Relaxed structures from a DFT study of an O vacancy near the interface of SiO2 on the polar faces of 4H-SiC

They can include metastable forms and reference structures, such as a clean host or a free molecule. Learned potentials proposed many of the starting structures, and made any amorphous part.

A reaction's end (C91H10O63Si120), relaxed in r2SCAN:
284
Lattice="11.0972 0 0 -0.4268 11.089 0 -0.8096 0.6209 25.9901" pbc="T T T"
C 4.071 4.645 0.51
C 4.941 1.644 0.624
C 3.174 7.633 0.621
C 10.857 0.121 0.748
C 7.966 1.052 0.724
C 1.892 2.391 0.747
C 0.975 5.312 0.721
C 6.162 6.873 0.694
C 8.278 9.041 0.683
C 2.323 10.568 0.745
C 10.019 3.061 0.773
C 7.038 3.899 0.772
C 9.184 6.075 0.81
C 0.185 8.297 0.793
C 5.311 9.823 0.766
Si 3.633 2.905 1.222
Si 2.758 5.861 1.165
Si 6.601 2.183 1.336
Si 5.746 5.14 1.293
Si 7.857 7.334 1.342
Si 4.881 8.094 1.323
Si 1.898 8.826 1.333
Si 7.038 10.331 1.259
Si 4.04 11.051 1.343
Si 1.464 0.669 1.367
Si 0.611 3.587 1.371
Si 8.742 4.325 1.384
Si -0.223 6.594 1.428
Si 9.986 9.509 1.362
Si 9.639 1.373 1.481
C 2.752 5.847 3.119
C 1.47 0.672 3.248
C 6.596 2.154 3.225
C 3.623 2.9 3.153
C 5.732 5.116 3.191
C 7.877 7.325 3.226
C 4.88 8.076 3.208
C 1.906 8.809 3.222
C 10.001 9.525 3.247
C 7.036 10.316 3.181
C 4.038 11.04 3.226
C 9.604 1.391 3.318
C 0.621 3.612 3.252
C 8.738 4.359 3.257
C -0.221 6.575 3.281
Si 3.187 1.18 3.846
Si 5.312 3.389 3.834
Si 2.343 4.127 3.812
Si 7.441 5.598 3.848
Si 4.45 6.344 3.817
Si 1.498 7.075 3.843
Si 6.593 8.574 3.828
Si 6.172 0.431 3.85
Si 0.212 1.898 3.91
Si 8.3 2.634 3.881
Si 10.447 4.846 3.884
Si 9.583 7.808 3.88
Si 3.607 9.31 3.854
Si 0.62 10.029 3.87
Si 8.728 10.754 3.888
C 6.169 0.415 5.745
C 5.312 3.378 5.737
C 2.343 4.123 5.727
C 7.442 5.595 5.74
C 4.453 6.341 5.722
C 1.492 7.072 5.741
C 6.589 8.564 5.73
C 3.183 1.17 5.751
C 0.2 1.895 5.786
C 8.296 2.629 5.763
C 10.443 4.848 5.764
C 9.584 7.806 5.764
C 3.606 9.303 5.751
C 0.62 10.028 5.766
C 8.723 10.753 5.771
Si 1.48 0.666 6.397
Si 9.578 1.393 6.381
Si 6.585 2.135 6.372
Si 3.612 2.889 6.381
Si 0.639 3.626 6.376
Si 8.727 4.358 6.368
Si 5.729 5.108 6.356
Si 2.761 5.841 6.377
Si -0.217 6.576 6.367
Si 7.864 7.326 6.359
Si 4.883 8.065 6.365
Si 1.906 8.796 6.383
Si 10.009 9.53 6.394
Si 7.014 10.276 6.389
Si 4.036 11.024 6.384
C 8.727 4.352 8.247
C 5.723 5.106 8.241
C -0.216 6.577 8.245
C 7.859 7.328 8.236
C 1.475 0.665 8.288
C 9.574 1.387 8.255
C 6.578 2.121 8.257
C 3.61 2.88 8.282
C 0.641 3.623 8.256
C 2.755 5.836 8.276
C 4.883 8.058 8.262
C 1.904 8.791 8.275
C 10.008 9.531 8.279
C 7.011 10.275 8.283
C 4.032 11.015 8.282
Si 6.988 3.852 8.838
Si 9.158 6.108 8.827
Si 7.871 0.913 8.916
Si 4.88 1.645 8.938
Si 1.906 2.395 8.923
Si 10.036 3.101 8.852
Si 4.029 4.602 8.916
Si 1.049 5.34 8.911
Si 6.16 6.825 8.887
Si 3.184 7.559 8.915
Si 0.194 8.296 8.902
Si 8.293 9.041 8.902
Si 5.306 9.778 8.919
Si 2.328 10.517 8.914
Si -0.669 11.261 8.908
C 10.045 3.086 10.715
C 6.977 3.837 10.69
C 9.155 6.109 10.676
C 7.873 0.913 10.83
C 1.9 2.399 10.831
C 4.03 4.598 10.825
C 1.044 5.333 10.823
C 6.159 6.818 10.786
C 3.186 7.555 10.823
C 0.187 8.287 10.795
C 8.289 9.037 10.799
C 5.305 9.772 10.825
C 2.322 10.513 10.803
C -0.676 11.264 10.802
C 4.875 1.639 10.869
Si 8.724 4.344 11.109
Si 1.464 0.663 11.411
Si 5.764 5.08 11.395
Si -0.267 6.551 11.402
Si 7.875 7.289 11.391
Si 1.892 8.788 11.424
Si 10.005 9.533 11.402
Si 7.013 10.271 11.446
Si 9.581 1.417 11.463
Si 6.6 2.153 11.46
Si 3.593 2.888 11.501
Si 0.596 3.611 11.465
Si 2.756 5.83 11.462
Si 4.894 8.048 11.463
Si 4.017 10.984 11.48
C 8.727 4.323 12.832
C 1.465 0.658 13.266
C 5.804 5.062 13.277
C -0.299 6.522 13.303
C 7.89 7.259 13.287
C 1.873 8.779 13.302
C 10.005 9.544 13.278
C 7.01 10.267 13.34
C 9.575 1.441 13.449
C 6.611 2.16 13.398
C 0.553 3.611 13.422
C 2.771 5.839 13.374
C 4.908 8.036 13.405
C 4.013 10.957 13.401
C 3.571 2.9 13.461
Si 7.626 5.427 13.806
Si 8.348 2.873 13.911
Si 10.18 4.781 13.863
Si 4.544 6.28 13.928
Si 1.406 7.056 13.901
Si 9.582 7.799 13.86
Si 0.611 10.026 13.889
Si 8.719 10.765 13.934
Si 6.153 0.413 13.982
Si 3.155 1.123 13.952
Si 0.22 1.857 14.015
Si 5.334 3.392 13.968
Si 6.647 8.509 13.96
Si 3.551 9.191 14.046
Si 2.236 4.17 14.057
C 8.699 4.417 15.154
H 1.23 7.136 15.343
O 9.515 7.934 15.496
O 0.668 10.175 15.54
O 6.03 0.418 15.601
O 2.965 0.976 15.581
O 5.472 3.591 15.604
O 4.784 6.149 15.559
O 6.96 8.544 15.597
O 8.717 10.503 15.585
O 0.447 1.629 15.662
O 1.998 4.418 15.686
O 3.354 8.892 15.675
Si 8.449 8.977 16.144
Si 1.536 0.515 16.207
H 8.686 4.441 16.239
Si 5.182 4.896 16.52
H 9.071 0.985 16.59
O 8.846 1.88 16.89
Si 2.385 5.093 17.118
O 2.342 6.706 17.069
Si 3.046 8.166 17.114
Si 5.941 0.595 17.199
O 3.885 4.589 17.436
O 6.324 5.223 17.611
O 4.534 1.239 17.742
H 6.908 1.54 17.656
O 8.679 8.959 17.718
O 5.832 10.213 17.821
O 1.219 11.474 17.823
O 4.457 7.955 17.868
O 2.091 9.079 18.053
H 0.258 1.472 18.381
Si 9.177 2.18 18.448
O 1.53 4.559 18.386
O 9.166 3.812 18.515
O 8.98 6.505 18.746
Si 5.473 8.896 18.684
O -0.582 1.39 18.836
Si 1.479 10.278 18.945
Si 8.355 7.984 18.968
Si 4.501 2.106 19.124
O 6.741 7.973 19.073
O 5.549 3.309 19.209
Si 5.974 4.863 19.193
O 3.007 2.627 19.433
Si 8.852 5.066 19.493
O 0.064 9.952 19.638
O 8.203 1.598 19.652
Si 1.939 3.781 19.764
H 4.949 5.726 19.77
O 7.337 4.989 20.049
O 4.784 9.406 20.044
O 5.009 1.061 20.243
O 2.496 10.637 20.174
O 8.984 8.639 20.288
O 0.607 3.102 20.354
O 9.864 4.971 20.745
Si 4.055 10.692 20.681
Si 10.053 9.736 20.803
O 2.483 4.77 20.953
Si 8.658 1.251 21.18
O 9.222 11.048 21.25
Si -0.491 3.681 21.397
O 9.515 2.54 21.713
O 1.042 6.775 21.783
O 7.327 0.993 22.105
O -0.289 9.085 22.085
Si 1.661 5.343 22.238
O 4.531 10.664 22.229
O 0.433 4.304 22.603
Si 0.157 7.705 22.771
Si 5.64 11.568 23.019
O 9.94 6.844 23.211
O 2.542 5.625 23.563
O 5.229 1.616 23.783
O 8.844 4.475 24.086
O 1.101 7.987 24.064
O 4.065 3.726 24.199
O 2.632 1.591 24.349
O 9.771 2.045 24.305
O 5.107 5.997 24.321
O 3.928 8.175 24.264
O 6.664 8.285 24.266
O 2.414 10.133 24.333
O 8.732 10.379 24.322
O 6.206 10.717 24.261
O 0.013 11.254 24.318
Si 9.585 5.899 24.467
Si 3.692 5.207 24.624
Si 4.082 2.226 24.722
Si 5.325 7.528 24.817
Si 2.438 8.575 24.763
Si 7.321 9.702 24.816
Si 1.512 11.33 24.892
Si 9.645 11.638 24.872
Si 8.804 3.136 25.034
O 7.448 2.16 25.315
O -0.097 5.694 25.279
O 8.526 6.766 25.35
H 1.001 3.023 25.642
H 6.262 4.512 25.668
H -0.643 8.868 25.688
H 4.471 10.454 25.662

A reaction's end (C91H10O63Si120), relaxed in r2SCAN:
284
Lattice="11.0972 0 0 -0.4268 11.089 0 -0.8096 0.6209 25.9901" pbc="T T T"
C 4.043 4.62 0.497
C 4.922 1.623 0.645
C 3.157 7.618 0.62
C 7.949 1.034 0.731
C 0.962 5.292 0.719
C 6.133 6.848 0.713
C 8.265 9.021 0.689
C 10.839 0.107 0.753
C 1.874 2.374 0.755
C 10.002 3.044 0.774
C 7.02 3.883 0.772
C 9.174 6.061 0.804
C 0.173 8.284 0.796
C 5.292 9.806 0.781
C 2.306 10.554 0.752
Si 3.615 2.887 1.23
Si 2.742 5.845 1.164
Si 6.586 2.167 1.343
Si 5.721 5.117 1.293
Si 7.841 7.316 1.339
Si 4.862 8.079 1.333
Si 1.884 8.813 1.337
Si 7.025 10.312 1.26
Si 1.447 0.654 1.372
Si 0.594 3.571 1.375
Si 8.727 4.312 1.379
Si -0.235 6.58 1.425
Si 9.97 9.494 1.366
Si 4.024 11.034 1.358
Si 9.623 1.359 1.487
C 2.746 5.84 3.121
C 6.589 2.148 3.232
C 3.614 2.894 3.159
C 5.721 5.105 3.194
C 7.87 7.316 3.226
C 4.87 8.07 3.217
C 1.9 8.803 3.227
C 7.029 10.309 3.185
C 4.029 11.033 3.239
C 1.462 0.665 3.254
C 9.597 1.386 3.324
C 0.613 3.606 3.256
C 8.73 4.354 3.255
C -0.225 6.57 3.281
C 9.995 9.519 3.252
Si 5.305 3.383 3.841
Si 2.336 4.123 3.816
Si 7.433 5.593 3.848
Si 4.444 6.339 3.821
Si 1.493 7.071 3.846
Si 6.588 8.569 3.83
Si 6.167 0.426 3.856
Si 3.179 1.176 3.853
Si 0.206 1.893 3.915
Si 8.294 2.631 3.884
Si 10.441 4.843 3.885
Si 9.577 7.803 3.88
Si 3.601 9.306 3.863
Si 0.614 10.024 3.875
Si 8.721 10.749 3.892
C 5.313 3.383 5.743
C 2.344 4.128 5.731
C 7.443 5.599 5.742
C 4.455 6.347 5.727
C 1.495 7.078 5.745
C 6.591 8.569 5.733
C 6.17 0.42 5.752
C 3.185 1.176 5.758
C 0.202 1.9 5.792
C 8.298 2.635 5.767
C 10.444 4.853 5.765
C 9.585 7.811 5.766
C 3.608 9.308 5.76
C 0.622 10.033 5.772
C 8.725 10.758 5.776
Si 1.484 0.672 6.404
Si 9.58 1.399 6.385
Si 6.587 2.141 6.377
Si 3.614 2.897 6.386
Si 0.641 3.632 6.379
Si 8.729 4.366 6.37
Si 5.731 5.115 6.359
Si 2.764 5.848 6.38
Si -0.214 6.583 6.368
Si 7.866 7.332 6.36
Si 4.886 8.072 6.371
Si 1.909 8.804 6.39
Si 10.012 9.536 6.397
Si 7.016 10.282 6.394
Si 4.039 11.031 6.391
C 8.738 4.368 8.248
C 5.733 5.122 8.245
C -0.206 6.593 8.246
C 7.868 7.343 8.238
C 1.488 0.679 8.297
C 9.584 1.401 8.259
C 6.588 2.138 8.263
C 3.62 2.895 8.288
C 0.651 3.637 8.259
C 2.766 5.852 8.281
C 4.893 8.076 8.269
C 1.915 8.81 8.284
C 10.018 9.546 8.284
C 7.02 10.29 8.289
C 4.042 11.032 8.291
Si 7 3.871 8.839
Si 9.17 6.126 8.828
Si 7.881 0.929 8.919
Si 4.89 1.663 8.945
Si 1.918 2.412 8.929
Si 10.046 3.117 8.852
Si 4.041 4.619 8.921
Si 1.06 5.357 8.911
Si 6.171 6.843 8.891
Si 3.196 7.578 8.919
Si 0.206 8.313 8.904
Si 8.303 9.058 8.907
Si 5.316 9.797 8.93
Si 2.343 10.536 8.927
Si -0.655 11.277 8.912
C 10.061 3.11 10.715
C 6.996 3.868 10.691
C 9.174 6.137 10.678
C 7.889 0.939 10.831
C 1.92 2.425 10.838
C 4.049 4.625 10.831
C 1.062 5.358 10.821
C 6.177 6.847 10.79
C 3.204 7.584 10.827
C 0.208 8.312 10.796
C 8.307 9.063 10.805
C 5.321 9.803 10.841
C 2.349 10.544 10.824
C -0.653 11.29 10.806
C 4.892 1.668 10.88
Si 8.744 4.373 11.107
Si 1.488 0.693 11.424
Si 5.783 5.111 11.397
Si -0.244 6.577 11.401
Si 7.893 7.317 11.394
Si 1.911 8.817 11.429
Si 10.027 9.559 11.404
Si 9.599 1.44 11.457
Si 6.619 2.186 11.455
Si 3.613 2.919 11.513
Si 0.614 3.637 11.459
Si 2.775 5.86 11.459
Si 4.913 8.077 11.472
Si 7.033 10.299 11.456
Si 4.046 11.021 11.514
C 8.755 4.364 12.833
C 1.497 0.698 13.283
C 5.829 5.106 13.28
C -0.267 6.552 13.304
C 7.916 7.291 13.291
C 1.898 8.82 13.304
C 10.037 9.575 13.273
C 7.039 10.302 13.348
C 9.598 1.468 13.437
C 6.639 2.211 13.38
C 0.577 3.643 13.412
C 2.795 5.879 13.364
C 4.933 8.074 13.416
C 3.599 2.944 13.485
C 4.06 11.014 13.471
Si 7.651 5.46 13.809
Si 8.373 2.901 13.882
Si 10.213 4.814 13.859
Si 4.563 6.319 13.931
Si 1.437 7.095 13.906
Si 9.614 7.831 13.852
Si 0.636 10.065 13.899
Si 8.751 10.789 13.942
Si 6.229 0.48 14.023
Si 3.178 1.174 14.001
Si 0.237 1.894 14
Si 5.369 3.44 13.977
Si 2.255 4.217 14.048
Si 6.677 8.546 13.973
Si 3.577 9.238 14.05
C 8.738 4.428 15.158
H 1.276 7.168 15.353
O 9.557 7.95 15.484
O 0.679 10.234 15.546
O 6.327 0.629 15.646
O 2.947 1.065 15.633
O 5.555 3.66 15.612
O 4.778 6.18 15.565
O 7.003 8.575 15.609
O 8.764 10.52 15.575
O 0.411 1.681 15.665
O 1.972 4.511 15.658
O 3.337 8.953 15.66
Si 8.506 9.01 16.136
Si 1.513 0.573 16.241
H 8.722 4.468 16.244
Si 5.17 4.935 16.538
H 10.148 1.708 16.963
Si 2.382 5.145 17.101
O 2.445 6.762 17.12
Si 3.1 8.253 17.117
Si 6.422 0.867 17.251
O 3.857 4.559 17.401
O 5.028 1.594 17.727
O 6.217 5.321 17.7
O 8.769 8.926 17.704
O 1.606 0.428 17.842
O 9.704 1.424 17.774
O 4.576 8.175 17.759
O 6.089 10.43 17.866
O 2.127 9.133 18.066
Si 8.289 2 18.288
O 1.478 4.58 18.317
O 8.428 3.647 18.441
O 8.874 6.384 18.592
Si 5.587 9.086 18.62
Si 8.389 7.908 18.894
Si 1.467 10.329 18.936
Si 4.563 2.252 19.137
O 6.784 8.08 19.059
O 2.983 2.574 19.204
Si 5.82 5.097 19.298
Si 8.597 4.973 19.382
O 5.404 3.557 19.514
Si 1.871 3.661 19.612
O 0.051 9.965 19.612
O 8.044 1.345 19.759
H 4.791 6.022 19.765
O 4.78 9.541 19.937
O 0.532 2.91 20.128
O 7.192 5.266 20.146
O 9.107 8.442 20.242
O 2.465 10.692 20.18
O 4.954 1.159 20.251
O 9.761 4.731 20.467
Si 4.029 10.774 20.65
Si 10.088 9.628 20.779
O 2.413 4.593 20.855
Si 8.615 1.085 21.245
Si -0.546 3.514 21.194
O 9.203 10.898 21.24
H 7.601 8.67 21.486
O 9.518 2.379 21.65
O 1.047 6.66 21.733
H 6.094 8.795 21.684
O 6.923 9.254 21.843
Si 1.613 5.189 22.142
O -0.229 8.994 22.052
O 7.336 0.978 22.246
O 4.499 10.665 22.195
O 0.342 4.18 22.402
Si 0.202 7.607 22.74
Si 5.619 11.49 23.06
O 9.968 6.771 23.186
O 2.482 5.421 23.493
O 5.196 1.523 23.834
O 1.153 7.891 24.025
O 8.819 4.455 24.093
O 4.133 3.682 24.229
O 9.75 2.027 24.302
O 5.031 5.987 24.301
O 3.931 8.193 24.267
O 6.67 8.192 24.347
O 2.363 10.112 24.324
O 8.692 10.37 24.323
O 6.125 10.617 24.311
O -0.017 11.233 24.326
O 2.603 1.586 24.368
Si 9.592 5.862 24.465
Si 3.647 5.146 24.597
Si 4.07 2.184 24.749
Si 5.291 7.495 24.844
Si 2.431 8.559 24.761
Si 7.301 9.648 24.814
Si 1.482 11.318 24.899
Si 9.613 11.621 24.876
Si 8.783 3.113 25.035
O 7.431 2.133 25.321
O -0.09 5.646 25.276
O 8.571 6.764 25.35
H 0.985 3.006 25.649
H 6.237 4.491 25.667
H -0.655 8.859 25.69
H 4.45 10.438 25.678

A reaction's end (C91H10O63Si120), relaxed in r2SCAN:
284
Lattice="11.0972 0 0 -0.4268 11.089 0 -0.8096 0.6209 25.9901" pbc="T T T"
C 4.041 4.629 0.49
C 4.916 1.631 0.65
C 3.157 7.621 0.617
C 7.949 1.035 0.733
C 0.959 5.295 0.722
C 6.144 6.856 0.688
C 8.263 9.022 0.694
C 10.838 0.105 0.766
C 1.871 2.377 0.758
C 9.999 3.049 0.788
C 7.02 3.885 0.768
C 9.172 6.063 0.808
C 0.172 8.285 0.797
C 5.29 9.813 0.78
C 2.305 10.557 0.755
Si 3.611 2.895 1.231
Si 2.741 5.849 1.163
Si 6.584 2.171 1.343
Si 5.722 5.124 1.28
Si 7.84 7.316 1.343
Si 4.865 8.08 1.323
Si 1.885 8.815 1.336
Si 7.022 10.316 1.266
Si 1.447 0.656 1.378
Si 0.593 3.575 1.381
Si 8.724 4.315 1.386
Si -0.236 6.581 1.429
Si 9.971 9.493 1.374
Si 4.021 11.039 1.36
Si 9.621 1.36 1.494
C 2.744 5.84 3.12
C 6.588 2.149 3.231
C 3.612 2.896 3.16
C 5.72 5.108 3.185
C 7.867 7.316 3.227
C 4.871 8.069 3.21
C 1.898 8.803 3.227
C 7.027 10.309 3.188
C 4.027 11.034 3.239
C 1.462 0.665 3.258
C 9.595 1.385 3.329
C 0.612 3.606 3.26
C 8.727 4.354 3.259
C -0.228 6.569 3.283
C 9.993 9.517 3.256
Si 5.303 3.385 3.838
Si 2.334 4.124 3.818
Si 7.43 5.592 3.849
Si 4.443 6.339 3.817
Si 1.491 7.07 3.846
Si 6.585 8.569 3.831
Si 6.165 0.427 3.858
Si 3.178 1.176 3.855
Si 0.204 1.892 3.919
Si 8.292 2.63 3.888
Si 10.439 4.842 3.888
Si 9.575 7.801 3.883
Si 3.601 9.304 3.861
Si 0.613 10.023 3.877
Si 8.72 10.748 3.896
C 5.312 3.38 5.741
C 2.342 4.125 5.732
C 7.44 5.596 5.742
C 4.453 6.344 5.724
C 1.493 7.074 5.744
C 6.588 8.566 5.733
C 6.169 0.418 5.753
C 3.183 1.173 5.76
C 0.2 1.895 5.795
C 8.295 2.631 5.769
C 10.442 4.849 5.767
C 9.583 7.807 5.767
C 3.607 9.305 5.758
C 0.62 10.029 5.773
C 8.722 10.754 5.778
Si 1.482 0.668 6.406
Si 9.578 1.394 6.388
Si 6.585 2.138 6.38
Si 3.613 2.893 6.387
Si 0.639 3.627 6.38
Si 8.727 4.361 6.371
Si 5.729 5.111 6.359
Si 2.764 5.844 6.379
Si -0.216 6.579 6.368
Si 7.864 7.328 6.361
Si 4.884 8.069 6.37
Si 1.908 8.799 6.389
Si 10.01 9.532 6.399
Si 7.014 10.278 6.396
Si 4.037 11.027 6.392
C 8.735 4.36 8.248
C 5.73 5.115 8.243
C -0.207 6.587 8.244
C 7.866 7.337 8.238
C 1.486 0.672 8.299
C 9.581 1.393 8.262
C 6.585 2.13 8.267
C 3.619 2.888 8.289
C 0.649 3.629 8.259
C 2.765 5.845 8.277
C 4.891 8.071 8.268
C 1.913 8.803 8.281
C 10.016 9.54 8.284
C 7.018 10.285 8.291
C 4.042 11.026 8.292
Si 6.997 3.864 8.842
Si 9.168 6.117 8.824
Si 7.879 0.922 8.925
Si 1.918 2.405 8.931
Si 10.043 3.108 8.854
Si 4.039 4.611 8.921
Si 1.059 5.349 8.905
Si 6.167 6.835 8.888
Si 3.193 7.57 8.917
Si 0.204 8.307 8.902
Si 8.301 9.053 8.907
Si 5.315 9.791 8.932
Si 2.343 10.528 8.927
Si -0.657 11.271 8.916
Si 4.888 1.656 8.951
C 10.057 3.095 10.716
C 6.992 3.858 10.694
C 9.172 6.123 10.672
C 7.886 0.93 10.841
C 1.921 2.415 10.839
C 4.046 4.614 10.832
C 1.062 5.345 10.809
C 6.17 6.837 10.783
C 3.199 7.574 10.822
C 0.205 8.304 10.793
C 8.304 9.056 10.804
C 5.321 9.793 10.845
C 2.351 10.533 10.822
C -0.653 11.281 10.811
C 4.891 1.659 10.888
Si 8.742 4.359 11.108
Si 1.492 0.681 11.424
Si 5.778 5.102 11.399
Si -0.242 6.563 11.387
Si 7.889 7.304 11.378
Si 1.909 8.808 11.428
Si 10.025 9.55 11.404
Si 9.596 1.426 11.471
Si 6.616 2.178 11.467
Si 3.611 2.909 11.524
Si 0.611 3.627 11.454
Si 2.77 5.849 11.454
Si 4.906 8.065 11.467
Si 7.031 10.289 11.466
Si 4.047 11.011 11.52
C 8.751 4.344 12.832
C 1.506 0.682 13.277
C 5.823 5.098 13.283
C -0.262 6.533 13.28
C 7.911 7.277 13.263
C 1.895 8.809 13.303
C 10.034 9.559 13.277
C 6.636 2.204 13.394
C 0.569 3.631 13.394
C 2.786 5.866 13.356
C 4.921 8.058 13.407
C 7.037 10.287 13.368
C 9.597 1.446 13.465
C 3.596 2.935 13.508
C 4.065 11 13.476
Si 7.646 5.451 13.798
Si 9.614 7.802 13.811
Si 8.373 2.891 13.9
Si 10.21 4.803 13.851
Si 4.549 6.306 13.93
Si 1.433 7.083 13.899
Si 0.635 10.055 13.899
Si 6.228 0.474 14.046
Si 3.184 1.155 14.014
Si 0.249 1.882 13.996
Si 5.37 3.438 14
Si 2.235 4.21 14.045
Si 6.663 8.518 13.95
Si 8.75 10.759 13.969
Si 3.572 9.225 14.054
C 8.724 4.443 15.154
H 1.267 7.161 15.345
O 9.557 7.856 15.442
O 0.661 10.229 15.546
O 0.49 1.698 15.628
O 5.579 3.684 15.632
O 1.896 4.538 15.64
O 4.734 6.172 15.565
O 6.973 8.485 15.587
O 8.754 10.41 15.612
O 6.328 0.649 15.667
O 2.985 1.004 15.65
O 3.326 8.934 15.664
Si 8.479 8.857 16.116
Si 1.518 0.571 16.232
H 8.675 4.51 16.239
Si 5.126 4.94 16.558
Si 2.334 5.138 17.088
O 2.44 6.753 17.138
Si 3.08 8.252 17.13
Si 6.449 0.9 17.28
H 9.97 3.227 17.304
H 9.007 11.072 17.268
O 3.789 4.496 17.352
O 9.771 2.305 17.481
O 8.758 8.714 17.661
O 5.072 1.657 17.778
O 6.079 5.408 17.765
O 4.541 8.22 17.802
O 1.113 11.502 17.843
O 6.077 10.45 17.87
O 2.076 9.124 18.063
O 8.875 11.242 18.22
Si 8.338 2.063 18.276
O 1.419 4.576 18.302
O 8.082 3.72 18.52
H 9.771 11.45 18.524
Si 5.573 9.123 18.649
O 8.786 6.318 18.709
Si 1.444 10.322 18.945
Si 8.339 7.853 18.951
O 6.751 8.114 19.105
Si 4.508 2.296 19.164
O 2.903 2.548 19.184
Si 5.669 5.185 19.363
Si 8.393 4.951 19.509
Si 1.808 3.656 19.599
O 5.229 3.652 19.59
O 0.016 10.016 19.64
O 8.103 1.579 19.837
H 4.623 6.115 19.782
O 4.818 9.615 19.976
O 0.451 2.941 20.129
O 9.108 8.418 20.243
O 2.452 10.684 20.175
O 4.891 1.213 20.295
O 7.01 5.363 20.262
O 9.559 4.624 20.577
Si 4.007 10.808 20.672
O 2.367 4.587 20.835
Si 10.042 9.606 20.792
O 9.112 10.856 21.221
Si 8.615 1.107 21.275
Si -0.599 3.497 21.254
O 1.027 6.673 21.723
O 9.595 2.291 21.803
Si 1.594 5.202 22.13
O -0.245 9.009 22.063
O 7.306 0.893 22.222
O 4.452 10.692 22.226
O 0.319 4.206 22.413
Si 0.189 7.617 22.741
Si 5.579 11.503 23.078
O 9.96 6.78 23.194
O 2.479 5.438 23.472
O 5.206 1.554 23.863
O 1.151 7.895 24.02
O 8.812 4.458 24.102
O 4.11 3.693 24.227
O 5.032 5.994 24.286
O 3.929 8.2 24.26
O 6.673 8.226 24.276
O 2.361 10.115 24.327
O 8.678 10.395 24.326
O 6.117 10.615 24.304
O -0.021 11.228 24.334
O 2.6 1.586 24.369
O 9.778 2.048 24.351
Si 9.58 5.87 24.468
Si 3.64 5.164 24.582
Si 4.055 2.201 24.76
Si 5.304 7.508 24.808
Si 2.43 8.561 24.756
Si 7.298 9.662 24.83
Si 1.479 11.319 24.903
Si 9.617 11.629 24.893
Si 8.787 3.125 25.054
O 7.44 2.132 25.324
O -0.102 5.655 25.281
O 8.549 6.767 25.351
H 0.979 3.009 25.653
H 6.242 4.491 25.663
H -0.658 8.86 25.691
H 4.448 10.447 25.678
